Relaxed structures: amorphous In50Sn26Ga24 oxide

A learned potential made each cell by melting and quenching, and DFT then relaxed it at 0 K.

A cell of the glass, with its volume free (Ga9In19O62Sn10), relaxed in r2SCAN+rVV10:
100
Lattice="10.8065 0 0 0 10.8065 0 0 0 10.8065" pbc="T T T"
In 2.829 10.729 0.061
O 8.264 8.438 0.311
In 0.17 1.648 0.449
O 6.993 3.581 0.449
Ga 0.43 4.757 0.415
Sn 3.545 2.929 0.588
Sn 1.273 8.145 0.627
O 6.899 0.183 0.821
Ga 8.529 10.167 0.838
O 9.44 5.094 1.178
O 2.114 1.698 1.486
O 4.976 1.854 1.455
O 1.287 10.093 1.458
Ga 8.333 3.692 1.635
O 4.23 4.576 1.571
In 8.571 6.878 1.641
In 4.749 8.054 1.586
O 2.799 7.361 1.747
O 3.942 10.128 1.728
O 6.256 6.338 1.797
O 10.611 7.709 1.84
O 9.593 2.31 2.022
O 1.124 4.373 2.116
Ga 5.635 0.166 2.297
O 9.381 10.236 2.49
O 6.157 9.119 2.672
Sn 2.544 0.25 3.057
In 2.266 5.856 3.109
Sn 5.506 4.851 3.159
Ga 8.8 0.968 3.308
O 7.39 3.971 3.253
O 6.974 1.046 3.426
O 8.783 7.526 3.611
Sn 10.585 8.613 3.623
In 0.246 3.2 3.653
O 4.396 0.437 3.943
O 4.099 5.999 4.073
In 6.904 8.144 4.248
O 1.695 9.633 4.196
O 4.813 3.288 4.313
O 0.993 7.076 4.259
O 1.736 1.688 4.365
O 9.782 1.762 4.612
O 9.733 4.685 4.615
O 6.601 5.968 4.662
O 1.627 4.443 4.799
Sn 5.744 1.557 4.969
O 9.847 9.694 5.117
Sn 7.905 4.455 5.285
O 4.835 8.424 5.49
In 3.055 3.207 5.584
In 0.183 0.55 5.827
In 0.302 5.772 5.762
O 7.122 2.749 5.948
In 2.796 8.978 5.966
O 6.614 0.157 6.117
In 5.046 6.384 6.131
O 7.478 8.443 6.143
O 4.436 1.911 6.624
O 10.762 7.604 6.624
Ga 9.215 8.624 6.679
O 4.114 4.675 6.91
O 1.723 10.534 6.89
Ga 5.937 9.402 6.952
O 6.852 5.144 7.055
O 9.388 4.626 7.348
O 10.029 1.799 7.38
In 8.06 0.816 7.543
O 1.971 2.783 7.521
O 2.661 7.47 7.492
In 5.743 3.376 7.641
O 9.647 10.18 7.619
O 1.06 5.201 7.823
O 4.181 9.822 7.762
O 5.73 7.586 7.89
In 3.048 0.922 7.976
Sn 0.066 3.395 8.14
Ga 8.181 5.706 8.238
O 8.786 7.472 8.275
In 0.67 7.223 8.512
O 7.014 9.934 8.537
O 7.047 2.161 8.683
In 2.973 4.725 8.711
Sn 4.048 8.046 8.93
Ga 10.635 10.409 9.143
Sn 7.196 8.163 9.437
O 1.25 0.738 9.565
O 4.787 3.656 9.612
O 3.997 6.205 9.744
O 7.329 6.099 9.842
O 0.113 8.743 9.801
O 3.983 1.28 9.854
O 10.398 3.391 10.103
O 2.68 8.823 10.122
O 9.499 0.391 10.433
O 2.083 3.809 10.393
O 0.924 6.351 10.434
O 5.425 8.409 10.442
In 6.215 1.76 10.496
In 5.666 5.25 10.753

A cell of the glass, with its volume free (Ga9In19O62Sn10), relaxed in r2SCAN+rVV10:
100
Lattice="10.827 0 0 0 10.827 0 0 0 10.827" pbc="T T T"
In 7.079 3.542 0.21
O 5.046 4.133 0.247
O 3.152 2.468 0.28
O 1.571 4.927 0.426
Ga 8.672 6.225 0.589
O 0.3 2.493 0.689
O 8.301 0.155 0.793
O 2.228 8.301 0.78
O 5.847 9.365 0.854
O 2.592 0.045 1.013
O 6.119 1.625 0.991
In 5.468 5.973 1.364
Ga 4.687 2.728 1.47
In 1.021 6.628 1.472
Sn 0.829 9.813 1.544
In 8.068 8.979 1.608
Sn 1.949 1.913 1.825
O 8.315 3.065 1.761
O 9.975 5.68 1.764
O 10.334 8.365 1.886
In 3.981 9.186 1.906
O 7.644 6.952 2.18
In 10.21 3.606 2.28
In 7.634 1.214 2.582
O 0.521 0.695 2.727
O 5.553 4.042 2.659
O 4.61 7.293 2.669
O 3.765 1.924 2.957
O 1.358 3.286 3.101
O 2.027 9.274 3.108
O 7.646 10.029 3.336
O 1.841 6.484 3.388
In 9.064 6.42 3.686
O 4.77 9.997 3.66
O 10.486 4.773 4.026
Ga 1.637 4.787 4.189
Ga 3.765 6.648 4.172
O 6.269 1.7 4.286
O 9.074 1.673 4.26
Sn 4.886 3.299 4.405
O 3.564 4.814 4.371
Ga 10.805 0.883 4.526
O 7.977 4.921 4.649
In 6.392 9.094 4.734
Sn 1.197 8.548 4.771
O 10.345 7.459 4.899
Sn 3.879 0.303 4.983
O 10.465 9.987 5.045
O 7.814 7.657 5.325
O 5.296 7.035 5.447
O 2.892 7.734 5.392
O 2.125 10.426 5.558
Sn 7.651 1.388 5.748
O 3.7 2.149 5.657
In 10.089 3.74 5.706
O 0.544 2.039 5.835
Sn 6.838 5.827 5.919
O 5.752 4.049 6.105
O 1.447 4.645 6.051
O 7.724 10.233 6.198
Sn 9.334 8.804 6.283
O 4.955 9.977 6.301
O 8.484 2.895 6.713
O 0.665 8.296 6.929
In 4.119 8.097 7.028
O 6.141 1.379 7.08
In 2.187 2.935 7.112
O 9.897 5.167 7.244
In 1.25 10.354 7.471
In 0.944 6.116 7.559
Ga 5.63 3.038 7.74
O 7.141 5.574 7.871
O 8.85 7.823 7.935
Ga 6.103 10.47 7.928
O 10.06 10.309 7.975
O 3.014 6.619 8.051
O 1.911 1.258 8.337
O 3.955 3.354 8.324
O 5.756 8.547 8.265
Sn 8.654 4.116 8.387
O 1.43 4.23 8.736
O 2.839 9.44 8.745
O 7.012 3.124 9.041
O 9.879 2.627 9.142
In 7.133 7.313 9.083
O 7.545 10.595 9.19
O 5.088 0.383 9.414
In 10.159 8.612 9.358
O 0.749 7.125 9.586
In 9.398 0.718 9.722
Sn 2.698 7.701 9.738
In 3.143 0.655 9.834
In 3.271 4.528 9.948
O 9.412 4.911 10.146
Ga 0.269 3.847 10.169
O 0.099 10.238 10.526
O 4.066 6.506 10.562
O 8.561 7.928 10.586
Ga 6.428 0.042 10.718
O 6.992 5.761 10.718

A cell of the glass, with its volume free (Ga9In19O62Sn10), relaxed in r2SCAN+rVV10:
100
Lattice="10.8836 0 0 0 10.8836 0 0 0 10.8836" pbc="T T T"
In 1.668 5.838 0.097
O 2.489 10.654 0.181
O 0.711 2.112 0.304
O 5.213 6.596 0.524
O 9.872 7.244 0.475
O 7.583 9.207 0.707
O 4.653 9.403 0.842
Ga 5.627 2.745 0.874
Sn 10.307 3.577 0.977
Ga 2.216 1.356 1.119
Ga 8.487 6.246 1.068
Ga 10.185 8.947 1.251
O 3.903 2.066 1.525
O 9.736 0.065 1.605
Sn 6.024 8.213 1.587
O 2.61 6.598 1.745
O 0.873 4.708 1.752
O 8.818 4.651 1.784
In 2.936 8.846 1.874
O 0.937 8.857 2.191
In 4.466 5.587 2.301
O 7.207 6.75 2.284
In 7.765 10.724 2.341
O 6.736 1.687 2.375
O 5.796 3.997 2.351
O 1.418 0.99 2.709
O 9.714 2.595 2.66
O 9.3 8.468 2.86
O 4.571 7.592 2.981
In 4.892 1.378 3.345
In 7.789 3.544 3.273
Ga 1.445 5.496 3.319
O 6.593 9.246 3.351
Sn 10.451 0.995 3.535
O 3.784 10.309 3.507
O 3.174 4.919 3.833
Ga 10.856 8.52 3.859
O 8.681 0.324 4.179
In 7.895 7.512 4.213
O 1.016 7.05 4.292
In 2.171 0.312 4.529
In 4.833 8.776 4.642
O 0.327 10.144 4.618
O 3.455 2.063 4.736
O 7.896 5.367 4.674
O 0.757 4.517 4.869
O 0.631 1.813 5.118
O 6.076 1.25 5.159
O 8.493 2.883 5.188
O 9.628 7.949 5.416
Sn 2.747 3.899 5.509
O 6.229 7.388 5.714
O 2.982 8.181 5.792
Sn 7.946 1.087 5.942
In 9.68 4.526 5.874
In 6.376 5.213 6.315
Sn 1.348 7.042 6.293
O 4.729 3.733 6.358
O 4.828 9.969 6.402
In 4.535 1.387 6.534
O 7.727 9.939 6.459
O 2.431 0.306 6.636
O 9.783 0.494 6.825
O 2.501 5.503 6.826
Sn 9.688 9.381 6.795
Ga 3.088 9.511 7.04
Sn 0.668 1.493 7.101
O 2.228 2.898 7.252
O 10.753 5.998 7.299
O 0.779 8.816 7.26
O 8.165 4.996 7.406
In 6.263 8.745 7.384
O 10.433 3.196 7.586
O 7.434 2.108 7.766
O 5.275 5.573 8.11
In 1.151 4.491 8.29
O 9.012 8.478 8.485
O 4.608 1.612 8.567
In 4.268 3.723 8.604
In 8.699 3.628 8.822
O 3.37 9.318 8.817
O 0.668 0.583 8.885
O 6.182 10.231 8.927
Ga 6.852 1.087 9.168
O 6.599 7.795 9.212
In 9.968 6.771 9.25
In 1.408 9.383 9.441
O 8.474 0.161 9.596
O 1.18 7.259 9.565
O 2.673 4.467 9.725
Ga 7.752 9.299 9.733
Sn 6.162 5.924 9.811
O 10.703 4.785 10.034
O 8.111 5.628 10.149
In 4.403 10.734 10.082
O 5.705 3.927 10.259
Sn 10.185 0.754 10.444
O 9.08 2.542 10.541
O 10.579 9.656 10.484
O 5.987 1.192 10.789

A cell of the glass, with its volume free (Ga9In19O62Sn10), relaxed in r2SCAN+rVV10:
100
Lattice="10.8686 0 0 0 10.8686 0 0 0 10.8686" pbc="T T T"
Sn 6.188 4.381 0.151
O 5.116 8.051 0.223
In 0.995 5.395 0.301
O 2.718 6.605 0.626
O 8.094 8.095 0.564
Ga 3.264 3.045 0.858
O 3.088 1.241 0.962
O 10.843 7.643 1.115
O 5.531 10.358 1.343
O 10.142 10.352 1.255
Sn 1.872 8.279 1.366
O 5.319 5.55 1.477
In 7.173 0.733 1.553
O 7.5 3.84 1.562
In 6.214 7.454 1.827
In 9.747 3.393 1.912
O 0.348 4.853 2.211
O 2.302 10.057 2.243
Ga 0.68 0.1 2.276
O 5.587 1.985 2.408
In 9.269 8.643 2.405
Sn 4.12 0.47 2.49
O 0.515 1.891 2.522
O 2.969 3.751 2.53
O 8.531 1.824 2.711
In 4.135 5.311 3.25
O 7.677 7.356 3.273
O 2.041 7.599 3.269
O 7.8 10.243 3.332
O 4.747 7.366 3.42
Sn 6.906 3.206 3.489
Ga 1.791 2.687 3.62
O 10.539 10.114 3.706
Ga 9.19 0.528 3.854
O 4.604 10.009 3.87
O 8.775 4.058 3.975
O 10.319 7.346 4.006
O 3.004 1.388 4.134
In 0.923 5.705 4.077
O 5.92 4.784 4.23
Ga 3.36 8.632 4.198
In 8.762 6.049 4.515
O 0.761 3.678 4.696
O 6.614 1.797 4.904
O 2.839 5.627 4.92
In 6.329 10.577 4.926
In 5.873 6.978 5.148
O 2.06 9.793 5.055
In 0.317 8.771 5.29
O 9.514 1.335 5.43
In 9.856 3.375 5.831
O 3.886 8.104 5.932
O 6.469 8.808 5.928
O 10.358 5.473 5.982
Sn 2.714 0.502 6.091
O 7.645 6.41 6.188
O 4.674 0.305 6.438
O 1.145 1.637 6.493
O 9.629 9.4 6.505
O 5.107 5.987 6.823
Sn 3.147 6.411 6.786
Ga 9.209 0.299 6.921
O 8.031 3.419 6.931
O 1.135 7.434 6.907
In 6.444 1.911 7.006
O 7.389 0.108 7.075
In 8.065 8.237 7.275
In 4.857 9.249 7.538
In 6.77 4.985 7.567
O 5.328 3.392 7.746
Ga 10.846 5.921 7.733
O 2.412 4.891 7.809
O 2.285 10.197 7.858
O 9.864 1.255 8.308
O 10.634 3.956 8.331
Sn 0.865 2.161 8.41
O 9.163 6.729 8.376
O 2.917 2.05 8.489
O 3.367 7.642 8.55
O 6.531 8.356 8.616
Sn 1.411 8.58 8.706
Sn 3.748 3.83 8.882
O 4.824 10.523 9.209
O 0.718 6.702 9.388
O 10.347 9.144 9.351
O 7.485 4.445 9.506
O 4.907 5.407 9.607
Ga 9.263 3.929 9.686
In 2.999 0.281 9.866
O 1.005 0.991 10.016
Ga 4.037 6.939 10.169
In 9.86 0.345 10.252
Sn 9.642 7.404 10.257
In 6.332 9.586 10.292
O 2.238 3.889 10.438
O 7.774 0.212 10.533
O 2.194 9.202 10.482
O 4.792 3.01 10.627
O 9.663 2.568 10.837
O 9.759 5.382 10.784

A cell of the glass, with its volume free (Ga9In19O62Sn10), relaxed in r2SCAN+rVV10:
100
Lattice="10.7976 0 0 0 10.7976 0 0 0 10.7976" pbc="T T T"
In 4.296 2.684 0.002
O 9.896 3.721 0.045
Sn 3.392 5.924 0.401
O 2.97 7.883 0.715
In 4.149 9.967 0.659
Sn 1.121 8.673 0.811
O 6.481 9.683 0.784
O 10.216 9.808 1.095
O 10.791 1.536 1.152
O 2.49 2.602 1.258
O 7.321 3.044 1.285
O 4.532 4.417 1.322
O 4.913 1.117 1.434
In 7.107 0.954 1.633
O 6.199 6.757 1.56
Ga 9.075 6.806 1.697
O 0.132 7.069 1.854
In 9.404 3.295 2.048
In 6.439 4.747 2.268
O 8.513 5.198 2.374
O 2.565 5.858 2.456
In 6.457 8.602 2.609
O 1.577 9.67 2.574
O 8.501 8.197 2.706
O 4.496 9.366 2.67
Sn 0.016 0.203 2.798
In 2.815 3.845 2.838
O 0.301 4.093 3.001
O 9.086 1.426 3.066
O 6.928 10.638 3.376
Sn 0.728 6.106 3.534
In 4.908 0.657 3.645
O 6.295 2.451 3.939
In 2.957 8.663 3.892
O 0.927 1.533 4.146
O 5.688 5.039 4.185
O 10.153 9.696 4.332
O 3.663 2.524 4.376
Ga 8.947 8.066 4.491
O 6.762 8.009 4.702
O 3.337 10.546 4.721
In 7.841 1.367 4.807
Ga 0.478 3.339 4.775
O 1.79 4.788 4.785
O 9.747 6.413 4.763
O 1.543 7.45 4.802
O 4.068 7.126 4.921
Ga 5.168 3.514 5.13
Ga 5.751 6.542 5.339
Sn 2.397 1.22 5.593
O 9.628 3.491 5.556
O 5.93 0.319 5.671
Ga 2.775 6.103 5.741
O 8.564 8.86 6.238
O 9.216 0.928 6.329
Sn 10.264 10.052 6.301
O 1.41 2.791 6.44
O 4.041 4.662 6.443
Sn 6.628 9.334 6.35
In 8.803 5.121 6.524
O 6.015 2.96 6.718
O 6.826 5.771 6.656
O 1.156 0.139 6.821
O 5.261 8.143 7.035
O 3.599 1.14 7.258
O 10.764 8.454 7.353
In 10.26 2.398 7.534
O 2.094 6.138 7.482
Sn 5.532 1.251 7.62
O 7.023 10.749 7.805
O 8.552 3.427 8.042
In 2.518 3.996 7.962
In 5.631 4.661 8.047
O 9.652 6.147 8.115
Ga 1.458 7.709 8.106
O 2.729 8.976 8.173
Ga 4.431 8.454 8.637
In 2.212 0.202 8.74
O 0.594 3.824 8.725
Sn 9.35 7.976 8.834
O 7.328 8.135 8.88
O 9.339 9.893 9.24
O 0.2 1.255 9.284
O 5.85 2.126 9.417
O 3.99 4.448 9.402
O 4.867 10.105 9.417
O 2.673 2.153 9.47
O 6.792 4.865 9.741
O 4.666 6.976 9.744
In 7.173 10.117 9.721
O 0.538 7.628 9.801
In 10.596 5.459 9.874
In 7.847 3.086 9.951
In 6.703 6.796 10.354
Ga 9.989 0.32 10.555
O 8.226 1.019 10.622
Sn 1.059 2.785 10.612
O 8.918 6.824 10.651
O 2.125 10.272 10.716
O 1.659 4.97 10.753

A cell of the glass, with its volume free (Ga9In19O62Sn10), relaxed in r2SCAN+rVV10:
100
Lattice="10.8677 0 0 0 10.8677 0 0 0 10.8677" pbc="T T T"
Sn 7.857 7.338 0.03
Ga 8.025 1.283 0.155
O 6.142 6.064 0.214
O 3.535 7.475 0.563
O 9.623 0.481 0.69
O 7.672 3.081 0.695
Sn 5.727 10.256 0.731
Sn 2.76 0.474 0.768
Sn 10.795 9.578 0.858
O 10.322 3.943 1.117
In 0.033 2.012 1.168
O 6.745 8.664 1.199
Sn 1.818 6.587 1.272
O 3.149 4.804 1.38
In 5.784 2.811 1.463
O 6.653 0.891 1.564
O 3.845 1.912 1.744
Sn 4.769 6.264 1.779
O 3.985 10.008 1.77
O 1.075 0.242 1.88
O 8.262 6.697 1.937
O 1.3 8.537 2.315
O 9.592 9.015 2.41
O 5.631 4.55 2.585
O 0.421 6.093 2.666
In 2.903 3.304 2.851
Ga 7.782 8.335 2.879
Ga 10.602 4.363 3.005
O 0.864 2.73 3.086
O 3.221 6.82 3.075
In 7.416 5.387 3.388
O 6.016 7.135 3.354
In 3 9.08 3.37
O 8.87 3.909 3.508
Sn 10.748 7.894 3.646
O 7.32 9.71 4.032
O 2.393 0.008 4.374
O 9.48 1.1 4.438
O 8.958 7.447 4.432
In 0.695 1.065 4.532
O 3.238 4.03 4.639
Ga 8.567 2.641 4.773
O 0.325 4.77 4.862
In 2.283 5.853 4.911
O 4.397 9.135 4.877
O 10.734 9.77 4.895
O 6.796 2.522 5.106
Ga 5.328 7.557 5.058
O 1.3 7.677 5.076
Sn 8.794 10.121 5.216
O 7.338 5.426 5.474
O 4.403 1.543 5.79
O 4.046 6.529 5.872
In 3.522 10.563 6.105
Ga 6.167 1.146 6.242
O 6.589 7.961 6.343
O 1.088 2.265 6.431
In 8.415 6.929 6.437
In 3.211 3.11 6.514
O 9.131 3.093 6.565
O 7.848 0.272 6.666
In 0.584 8.819 6.725
In 6.725 4.046 6.824
Sn 0.089 4.158 6.757
O 9.289 8.847 6.958
O 2.073 4.997 7.056
O 4.767 4.306 7.33
O 10.066 6.011 7.258
O 1.971 10.223 7.432
O 5.21 10.674 7.49
Ga 3.72 5.945 7.62
Ga 8.729 1.682 7.775
O 6.684 2.148 7.813
In 5.689 8.742 8.008
O 10.142 0.357 8.065
O 1.175 7.591 8.271
O 3.909 7.838 8.276
In 1.241 1.021 8.541
O 3.074 2.184 8.477
O 10.835 4.068 8.787
O 7.248 4.798 8.768
In 8.669 9.794 8.816
In 5.081 1.471 8.978
O 7.286 8.104 9.085
Sn 0.122 6.16 9.161
O 3.914 5.449 9.426
O 8.914 2.132 9.53
Ga 5.658 4.851 9.667
In 2.519 8.443 9.678
O 7.014 0.03 9.925
In 2.773 3.831 10.146
In 8.923 4.078 10.213
O 9.268 6.111 10.164
O 4.294 0.03 10.283
O 5.008 3.165 10.341
O 1.56 10.264 10.271
O 1.424 5.42 10.48
O 9.285 8.864 10.533
O 1.705 2.054 10.685
O 0.758 7.803 10.86
